Relaxed surfaces of ClNa2N3 (R-3m)

Miller indices refer to the conventional cell with roughly a = 3.8 Å, c = 24.5 Å. A slab's termination, or an adsorbate's site, needn't be the most stable one. Unless it was free, the lattice is the bulk crystal's, which may come from another functional.

A (10-14) slab (5 Cl, 15 N and 10 Na atoms), relaxed in r2SCAN+rVV10:
30
Lattice="3.7506 0 0 0 9.3721 0 0 0 27.4283" pbc="T T F"
Cl 0 6.168 7.916
N 0 2.667 8.069
Na 1.875 4.229 8.079
N 0 1.51 8.241
Na 1.875 8.117 8.224
N 0 0.346 8.423
N 1.875 4.242 10.61
Na 0 5.833 10.753
N 1.875 3.112 10.926
Cl 1.875 7.774 10.893
Na 0 0.37 11.004
N 1.875 1.981 11.243
N 0 5.807 13.364
Na 1.875 7.409 13.609
Cl 0 0 13.714
N 0 4.686 13.714
Na 1.875 1.963 13.819
N 0 3.565 14.064
N 1.875 7.391 16.185
Na 0 9.002 16.425
Cl 1.875 1.598 16.535
N 1.875 6.26 16.502
Na 0 3.539 16.675
N 1.875 5.13 16.818
N 0 9.026 19.006
Na 1.875 1.255 19.204
N 0 7.862 19.188
Na 1.875 5.143 19.349
N 0 6.705 19.36
Cl 0 3.204 19.513

A (11-20) slab (6 Cl, 18 N and 12 Na atoms), relaxed in r2SCAN+rVV10:
36
Lattice="6.4963 0 0 2.1654 8.3114 0 0 0 24.1966" pbc="T T F"
Cl 0 0 7.256
Na 2.023 1.677 7.631
Na 6.639 6.635 7.631
N 3.892 3.067 7.66
N 4.331 4.156 7.657
N 4.769 5.244 7.66
Na 5.345 1.676 9.201
Na 3.317 6.635 9.201
Cl 3.248 0 9.306
N 0.911 2.995 9.373
N 1.083 4.156 9.372
N 7.751 5.317 9.373
Cl 0 0 11.107
Na 2.138 1.682 11.225
N 4.261 2.983 11.159
N 4.331 4.156 11.159
N 4.401 5.328 11.159
Na 6.523 6.63 11.225
Na 5.387 1.682 12.972
N 1.013 2.983 13.038
N 1.083 4.156 13.037
N 7.649 5.328 13.038
Na 3.275 6.63 12.972
Cl 3.248 0 13.09
N 4.159 2.995 14.824
N 4.331 4.156 14.824
N 4.502 5.317 14.824
Cl 0 0 14.89
Na 2.097 1.676 14.996
Na 6.565 6.635 14.996
N 7.14 3.067 16.536
N 1.083 4.156 16.539
N 1.521 5.244 16.536
Na 5.271 1.677 16.565
Na 3.391 6.635 16.565
Cl 3.248 0 16.941
